Relaxed structures from a DFT study of Mg on Ga's site at the Ga core of the 30° Shockley partial in GaAs (F-43m)

They can include metastable forms and reference structures, such as a clean host or a free molecule. Learned potentials proposed many of the starting structures, and made any amorphous part.

The defect in the dipole's cell (As288Ga287Mg, charge -1), relaxed in r2SCAN:
576
Lattice="21.4436 -19.6645 0.9696 20.3312 19.6645 -0.8532 0 0 16.0337" pbc="T T T"
As 12.494 9.409 -0.36
Ga 28.728 10.22 -0.287
As 17.199 6.136 -0.184
As 24.156 6.115 -0.153
Ga 19.524 6.945 -0.151
Ga 26.462 6.933 -0.206
As 19.49 9.397 -0.164
As 26.434 9.385 -0.21
Ga 14.834 10.214 -0.233
Ga 21.812 10.203 -0.159
As 14.859 12.675 -0.206
As 21.915 2.851 -0.072
Ga 17.264 3.687 -0.118
Ga 24.223 3.665 -0.099
As 21.803 12.66 -0.121
Ga 17.195 13.483 -0.132
Ga 24.114 13.47 -0.15
As 24.135 15.928 -0.075
Ga 22.028 0.401 0.045
As 17.254 15.942 -0.047
Ga 19.587 16.774 -0.02
As 12.969 -0.455 0.142
Ga 15.214 0.417 0.053
Ga 26.865 -2.865 0.236
Ga 12.986 -2.917 0.288
As 29.294 -6.937 0.401
As 31.643 -3.587 0.395
Ga 10.728 -6.307 0.47
Ga 31.624 -6.068 0.495
As 10.757 -3.897 0.477
As 8.392 -7.009 0.596
Ga 6.097 -2.906 0.721
Ga 34.001 -2.808 0.86
As 6.139 -0.429 0.86
Ga 3.9 0.442 0.967
As 41.225 -0.423 1.099
Ga 38.936 0.412 1.159
As 4.218 2.886 1.204
As 34.162 -0.365 1.277
Ga 6.579 3.688 1.266
As 6.634 6.145 1.369
Ga 34.491 3.747 1.506
As 34.529 6.189 1.537
Ga 8.979 6.93 1.556
Ga 11.322 10.254 1.614
As 11.426 2.81 1.683
As 32.192 2.995 1.676
As 13.69 6.132 1.721
Ga 29.913 6.992 1.67
As 29.907 9.432 1.687
As 9.581 -0.623 1.766
Ga 13.743 3.677 1.798
Ga 27.684 3.674 1.848
As 27.629 6.128 1.788
Ga 16.021 6.948 1.807
As 16.002 9.404 1.785
As 22.965 9.385 1.825
Ga 18.336 10.208 1.847
Ga 25.275 10.195 1.803
As 25.261 12.649 1.838
As 25.39 2.84 1.903
As 18.435 2.86 1.911
Ga 20.75 3.675 1.921
As 20.683 6.126 1.864
Ga 23 6.933 1.852
As 18.343 12.667 1.877
Ga 20.667 13.48 1.904
As 23.221 -0.421 2.048
As 30.045 -0.411 1.957
Ga 25.525 0.393 2.005
As 20.709 15.942 1.978
Ga 23.024 16.771 1.96
As 16.278 -0.413 2.114
Ga 11.764 0.396 2.076
Ga 18.577 0.413 2.069
As 18.73 -16.787 2.208
Ga 21.041 -15.953 2.175
As 21.043 -3.684 2.19
Ga 16.409 -2.865 2.217
Ga 23.356 -2.87 2.192
As 21.105 -13.498 2.251
Ga 16.499 -12.667 2.313
Ga 23.424 -12.681 2.262
As 16.505 -10.217 2.337
As 23.447 -10.225 2.29
Ga 18.812 -9.403 2.292
Ga 25.771 -9.412 2.333
As 18.789 -6.951 2.274
As 25.767 -6.956 2.307
Ga 21.101 -6.136 2.257
As 14.117 -3.703 2.307
As 28.054 -3.681 2.286
Ga 30.376 -2.823 2.322
Ga 14.155 -6.157 2.352
Ga 28.094 -6.136 2.379
Ga 9.553 -3.013 2.409
Ga 32.172 0.654 2.378
As 30.443 -10.258 2.482
Ga 11.886 -9.442 2.463
As 11.863 -6.998 2.496
As 32.794 -6.934 2.534
Ga 7.23 -6.207 2.617
As 7.249 -3.759 2.671
Ga 7.491 0.413 2.747
Ga 35.139 -6.152 2.757
As 35.191 -3.693 2.841
Ga 37.549 -2.893 2.937
As 2.832 -0.424 2.976
Ga 0.549 0.427 3.032
As 37.791 -0.436 3.145
Ga 35.509 0.365 3.241
As 7.793 2.827 3.259
As 35.618 2.856 3.46
Ga 10.166 3.586 3.608
As 10.16 6.071 3.593
Ga 33.379 6.989 3.561
As 12.481 9.405 3.643
Ga 31.084 3.847 3.69
As 31.052 6.261 3.681
Ga 12.489 6.93 3.698
Ga 28.753 10.219 3.708
As 14.927 2.855 3.845
As 28.843 2.859 3.843
As 17.193 6.128 3.828
As 24.173 6.095 3.839
Ga 26.468 6.944 3.795
As 26.462 9.395 3.782
Ga 14.811 10.218 3.769
Ga 21.836 10.188 3.844
As 14.849 12.682 3.804
As 21.919 2.853 3.935
Ga 17.255 3.676 3.896
Ga 24.229 3.654 3.898
Ga 19.52 6.946 3.866
As 19.496 9.398 3.854
As 21.814 12.658 3.897
Ga 17.188 13.482 3.891
Ga 24.125 13.477 3.866
As 24.179 15.942 3.932
Ga 22.062 0.406 4.043
Ga 28.915 0.379 3.981
As 17.235 15.943 3.972
Ga 19.558 16.792 3.987
As 19.767 -0.417 4.063
As 26.629 -0.425 4.058
Ga 15.056 0.412 4.087
As 22.184 -16.777 4.172
Ga 17.578 -15.961 4.23
Ga 24.512 -15.949 4.184
As 17.577 -3.689 4.217
As 24.531 -3.691 4.22
Ga 19.879 -2.867 4.185
As 12.732 -0.435 4.199
As 17.64 -13.502 4.299
As 24.582 -13.494 4.269
Ga 19.948 -12.68 4.264
Ga 26.914 -12.682 4.332
As 19.965 -10.224 4.293
Ga 22.28 -9.408 4.29
As 15.327 -6.962 4.341
As 22.265 -6.954 4.271
Ga 17.63 -6.14 4.28
Ga 24.586 -6.143 4.295
Ga 12.939 -2.884 4.3
Ga 26.851 -2.867 4.254
As 13.052 -10.24 4.439
As 26.948 -10.221 4.351
Ga 15.349 -9.411 4.352
As 29.299 -6.934 4.409
As 31.662 -3.585 4.4
Ga 29.283 -9.407 4.46
Ga 10.668 -6.144 4.488
Ga 31.632 -6.068 4.501
As 10.637 -3.663 4.501
As 8.384 -6.996 4.606
Ga 6.165 -2.905 4.725
As 6.414 -0.438 4.819
Ga 34.044 -2.847 4.854
Ga 4.088 0.419 4.938
Ga 32.257 0.649 4.861
As 41.15 -0.41 5.123
Ga 38.862 0.421 5.201
As 4.248 2.877 5.201
As 34.381 -0.432 5.273
Ga 6.595 3.68 5.259
As 6.644 6.141 5.365
Ga 34.511 3.753 5.484
As 34.536 6.194 5.544
As 32.229 2.975 5.639
Ga 8.985 6.931 5.558
Ga 11.325 10.255 5.625
As 11.38 2.783 5.713
As 13.671 6.11 5.732
Ga 29.9 7.005 5.71
As 29.891 9.442 5.716
Ga 13.718 3.648 5.814
Ga 27.67 3.685 5.828
As 27.616 6.139 5.8
Ga 16.004 6.934 5.815
Ga 23.014 6.938 5.827
As 15.968 9.392 5.775
As 23.007 9.354 5.785
Ga 25.273 10.176 5.784
As 30.245 -0.353 5.949
As 18.44 2.858 5.917
As 25.376 2.852 5.92
Ga 20.751 3.686 5.928
As 20.687 6.132 5.876
Ga 18.297 10.188 5.858
As 25.25 12.637 5.858
As 18.352 12.656 5.88
Ga 20.673 13.512 5.916
Ga 18.595 0.412 6.04
Ga 25.485 0.403 6.048
As 20.708 15.968 5.959
Ga 23.03 16.784 5.953
As 16.303 -0.421 6.06
As 23.193 -0.422 6.076
As 18.714 -16.781 6.221
Ga 21.031 -15.952 6.187
As 21.04 -3.685 6.205
Ga 16.409 -2.872 6.21
Ga 23.351 -2.87 6.204
As 21.1 -13.496 6.261
Ga 16.503 -12.664 6.318
Ga 23.42 -12.674 6.271
As 16.505 -10.215 6.348
As 23.449 -10.218 6.298
Ga 18.811 -9.402 6.303
Ga 25.775 -9.405 6.343
As 18.787 -6.95 6.288
As 25.775 -6.947 6.314
Ga 14.158 -6.162 6.346
Ga 21.098 -6.136 6.27
As 14.118 -3.709 6.285
As 28.077 -3.661 6.289
Ga 30.404 -2.786 6.319
Ga 11.621 0.382 6.273
Ga 11.875 -9.446 6.443
As 11.863 -7.004 6.438
Ga 28.106 -6.122 6.384
As 30.447 -10.258 6.49
As 32.791 -6.933 6.546
Ga 7.214 -6.221 6.635
Ga 9.519 -3.012 6.625
As 7.224 -3.776 6.717
Ga 35.135 -6.151 6.777
As 35.178 -3.69 6.878
As 2.87 -0.411 6.913
Ga 7.35 0.439 6.946
Ga 37.532 -2.88 6.958
Ga 0.58 0.426 6.99
As 37.708 -0.417 7.201
As 9.513 -0.617 7.257
Ga 35.413 0.444 7.332
As 7.757 2.858 7.287
As 35.601 2.903 7.48
Ga 10.146 3.605 7.631
As 10.152 6.083 7.606
Ga 33.371 6.994 7.567
Ga 31.084 3.728 7.675
As 31.07 6.18 7.677
Ga 12.486 6.934 7.708
As 12.487 9.407 7.657
Ga 28.71 10.218 7.731
As 28.813 2.884 7.84
As 17.177 6.108 7.833
Ga 26.449 6.941 7.811
As 19.405 9.37 7.849
As 26.417 9.39 7.808
Ga 14.826 10.211 7.784
As 14.859 12.674 7.811
Ga 29.002 0.441 7.913
As 14.937 2.841 7.851
As 21.914 2.855 7.945
Ga 17.248 3.669 7.898
Ga 24.219 3.682 7.918
As 24.145 6.127 7.864
Ga 19.483 6.952 7.865
Mg 21.803 10.205 7.852
As 21.805 12.744 7.904
Ga 17.199 13.48 7.885
Ga 24.096 13.504 7.869
As 24.152 15.956 7.942
As 26.702 -0.412 8.033
As 17.255 15.941 7.97
Ga 19.586 16.782 7.996
As 19.724 -0.414 8.082
Ga 15.209 0.407 8.07
Ga 22.026 0.406 8.062
As 22.192 -16.778 8.172
Ga 17.578 -15.955 8.247
Ga 24.52 -15.952 8.182
As 17.561 -3.683 8.228
As 24.542 -3.683 8.226
Ga 19.865 -2.863 8.195
As 12.964 -0.463 8.159
As 17.638 -13.497 8.31
As 24.586 -13.496 8.268
Ga 19.948 -12.679 8.275
Ga 26.92 -12.693 8.334
As 19.969 -10.223 8.301
Ga 22.284 -9.406 8.3
As 22.271 -6.951 8.279
Ga 17.617 -6.137 8.29
Ga 24.592 -6.137 8.302
Ga 12.982 -2.922 8.305
Ga 26.863 -2.859 8.253
As 13.03 -10.221 8.447
As 26.949 -10.229 8.357
Ga 15.337 -9.41 8.361
As 15.312 -6.958 8.352
As 29.295 -6.937 8.418
As 31.645 -3.587 8.411
Ga 29.282 -9.41 8.467
Ga 10.722 -6.31 8.488
Ga 31.626 -6.069 8.512
As 10.754 -3.9 8.494
As 8.387 -7.011 8.613
Ga 6.106 -2.886 8.738
Ga 34.004 -2.81 8.877
As 6.143 -0.414 8.878
Ga 3.901 0.446 8.984
As 41.224 -0.416 9.115
Ga 38.935 0.415 9.176
As 4.218 2.889 9.221
As 34.164 -0.366 9.294
Ga 6.579 3.689 9.284
As 6.634 6.146 9.386
Ga 34.489 3.747 9.522
As 34.527 6.19 9.552
Ga 8.979 6.93 9.574
Ga 11.324 10.253 9.635
As 11.423 2.807 9.7
As 32.191 2.995 9.691
As 13.683 6.128 9.739
Ga 29.905 6.995 9.689
As 29.893 9.434 9.709
As 9.58 -0.625 9.784
Ga 13.739 3.674 9.814
As 27.621 6.134 9.806
Ga 16.014 6.946 9.82
As 15.973 9.401 9.816
Ga 18.302 10.194 9.839
Ga 25.267 10.18 9.848
As 25.255 12.644 9.845
As 18.434 2.857 9.926
As 25.383 2.852 9.925
Ga 20.747 3.686 9.935
Ga 27.678 3.679 9.867
As 20.685 6.132 9.87
Ga 23.011 6.941 9.897
As 22.998 9.357 9.918
As 18.349 12.662 9.89
Ga 20.669 13.519 9.898
As 30.045 -0.41 9.972
Ga 25.522 0.403 10.024
As 20.701 15.97 10.009
Ga 23.024 16.779 9.974
As 16.277 -0.415 10.131
As 23.22 -0.419 10.064
Ga 11.762 0.394 10.092
Ga 18.576 0.412 10.086
As 18.729 -16.785 10.225
Ga 21.041 -15.954 10.192
As 21.043 -3.683 10.207
Ga 16.407 -2.867 10.234
Ga 23.356 -2.868 10.208
As 21.105 -13.499 10.268
Ga 16.497 -12.667 10.329
Ga 23.425 -12.681 10.278
As 23.448 -10.225 10.306
Ga 18.81 -9.403 10.307
Ga 25.773 -9.412 10.349
As 18.789 -6.95 10.291
As 25.767 -6.956 10.323
Ga 21.1 -6.135 10.274
As 14.115 -3.705 10.324
As 28.054 -3.68 10.301
Ga 30.376 -2.823 10.337
As 16.503 -10.217 10.352
Ga 14.153 -6.158 10.369
Ga 28.094 -6.136 10.394
Ga 9.552 -3.014 10.427
Ga 32.172 0.654 10.392
As 30.445 -10.258 10.501
Ga 11.875 -9.443 10.483
As 11.86 -6.999 10.512
As 32.794 -6.935 10.552
Ga 7.22 -6.209 10.632
As 7.249 -3.759 10.686
Ga 35.14 -6.154 10.773
Ga 7.494 0.418 10.766
As 35.194 -3.695 10.859
Ga 37.553 -2.892 10.953
As 2.833 -0.418 10.995
Ga 0.548 0.424 11.053
As 37.793 -0.436 11.162
Ga 35.511 0.365 11.258
As 7.794 2.831 11.277
As 35.618 2.855 11.476
Ga 10.167 3.587 11.626
As 10.16 6.072 11.612
Ga 33.379 6.989 11.577
Ga 31.084 3.846 11.706
As 31.052 6.261 11.695
Ga 12.489 6.931 11.717
As 12.48 9.405 11.672
Ga 28.753 10.22 11.744
As 17.193 6.129 11.841
Ga 26.468 6.945 11.82
As 26.46 9.396 11.826
Ga 14.81 10.218 11.801
As 14.848 12.682 11.824
As 14.927 2.856 11.862
As 21.919 2.854 11.949
As 28.843 2.858 11.858
Ga 17.255 3.677 11.909
Ga 24.229 3.656 11.935
As 24.172 6.097 11.884
Ga 19.52 6.946 11.867
As 19.496 9.399 11.85
Ga 21.837 10.19 11.871
As 21.813 12.659 11.892
Ga 17.188 13.482 11.89
Ga 24.125 13.478 11.866
As 24.179 15.943 11.945
Ga 28.915 0.378 11.996
As 17.235 15.943 11.992
Ga 19.559 16.791 12.019
As 19.767 -0.417 12.081
As 26.629 -0.425 12.073
Ga 15.056 0.413 12.104
Ga 22.062 0.406 12.059
As 22.183 -16.778 12.19
Ga 17.577 -15.96 12.247
Ga 24.511 -15.95 12.202
As 17.577 -3.688 12.235
As 24.531 -3.691 12.236
Ga 19.879 -2.866 12.202
As 12.732 -0.435 12.216
As 17.639 -13.502 12.315
As 24.582 -13.495 12.286
Ga 19.949 -12.681 12.281
Ga 26.914 -12.683 12.349
As 19.965 -10.224 12.308
Ga 22.281 -9.408 12.306
As 22.265 -6.954 12.288
Ga 17.63 -6.14 12.297
Ga 24.586 -6.143 12.311
Ga 12.939 -2.884 12.317
Ga 26.85 -2.868 12.269
As 26.948 -10.222 12.368
Ga 15.349 -9.411 12.368
As 15.327 -6.962 12.358
As 29.299 -6.935 12.425
As 31.662 -3.586 12.416
As 13.052 -10.24 12.454
Ga 29.282 -9.407 12.477
Ga 10.668 -6.144 12.505
Ga 31.631 -6.068 12.517
As 10.637 -3.663 12.518
As 8.384 -6.995 12.62
Ga 6.165 -2.905 12.738
As 6.414 -0.438 12.835
Ga 34.044 -2.848 12.869
Ga 32.258 0.648 12.875
Ga 4.088 0.419 12.956
As 41.151 -0.411 13.151
Ga 38.863 0.42 13.22
As 4.247 2.876 13.22
As 34.382 -0.432 13.289
Ga 6.594 3.679 13.278
As 6.644 6.14 13.383
Ga 34.512 3.752 13.5
As 34.537 6.193 13.56
Ga 8.984 6.931 13.576
Ga 11.321 10.256 13.646
As 11.384 2.786 13.731
As 32.231 2.973 13.653
Ga 29.907 7.002 13.728
As 29.905 9.439 13.737
Ga 13.724 3.652 13.832
Ga 27.675 3.679 13.846
As 13.677 6.115 13.751
As 27.624 6.133 13.817
Ga 16.013 6.938 13.828
As 15.998 9.396 13.806
Ga 25.274 10.19 13.83
As 25.383 2.841 13.942
As 18.441 2.86 13.932
Ga 20.754 3.676 13.942
As 20.685 6.126 13.882
Ga 23.002 6.932 13.874
As 22.964 9.384 13.882
Ga 18.334 10.203 13.852
As 25.255 12.643 13.864
As 18.346 12.662 13.893
Ga 20.671 13.479 13.904
As 30.246 -0.355 13.964
As 20.716 15.941 13.99
Ga 23.032 16.777 13.966
As 16.303 -0.419 14.077
As 23.194 -0.424 14.092
Ga 18.595 0.413 14.057
Ga 25.488 0.393 14.067
As 18.714 -16.781 14.238
Ga 21.03 -15.953 14.205
As 21.04 -3.686 14.222
Ga 16.41 -2.87 14.227
Ga 23.351 -2.872 14.221
As 21.1 -13.497 14.278
Ga 16.505 -12.665 14.335
Ga 23.419 -12.674 14.288
As 23.448 -10.219 14.314
Ga 18.812 -9.402 14.319
As 18.787 -6.95 14.305
As 25.775 -6.947 14.331
Ga 21.098 -6.137 14.286
As 14.119 -3.708 14.302
As 28.077 -3.663 14.304
Ga 30.404 -2.787 14.335
Ga 11.623 0.384 14.289
As 16.506 -10.215 14.364
Ga 25.774 -9.405 14.36
Ga 14.16 -6.16 14.363
Ga 28.105 -6.123 14.4
As 30.444 -10.259 14.509
Ga 11.886 -9.445 14.462
As 11.866 -7.003 14.454
As 32.79 -6.933 14.564
Ga 7.224 -6.219 14.65
Ga 9.52 -3.011 14.643
As 7.223 -3.776 14.732
Ga 35.133 -6.149 14.793
As 35.176 -3.689 14.896
As 2.87 -0.417 14.932
Ga 37.529 -2.881 14.974
Ga 0.581 0.426 15.011
Ga 7.348 0.434 14.965
As 37.706 -0.418 15.219
As 9.514 -0.616 15.273
Ga 35.411 0.444 15.35
As 7.756 2.854 15.305
As 35.601 2.902 15.497
Ga 10.147 3.605 15.648
As 10.153 6.084 15.622
Ga 33.376 6.992 15.584
Ga 31.089 3.724 15.692
As 31.077 6.176 15.694
Ga 12.489 6.936 15.725
Ga 29.005 0.436 15.93
As 14.95 2.855 15.869
As 28.819 2.879 15.856
As 26.707 -0.421 16.05
As 19.725 -0.414 16.098
As 22.192 -16.778 16.19
Ga 24.52 -15.952 16.2
As 17.561 -3.683 16.245
As 24.542 -3.685 16.243
Ga 19.866 -2.864 16.212
Ga 17.578 -15.956 16.265
As 17.638 -13.498 16.328
As 24.585 -13.497 16.286
Ga 19.948 -12.679 16.292
As 19.968 -10.223 16.318
Ga 22.283 -9.406 16.317
As 22.271 -6.952 16.296
Ga 17.619 -6.136 16.307
Ga 24.592 -6.138 16.319
Ga 26.919 -12.693 16.351
As 26.946 -10.229 16.375
Ga 15.344 -9.409 16.378
As 15.313 -6.957 16.369
As 13.04 -10.222 16.463
Ga 29.277 -9.41 16.484
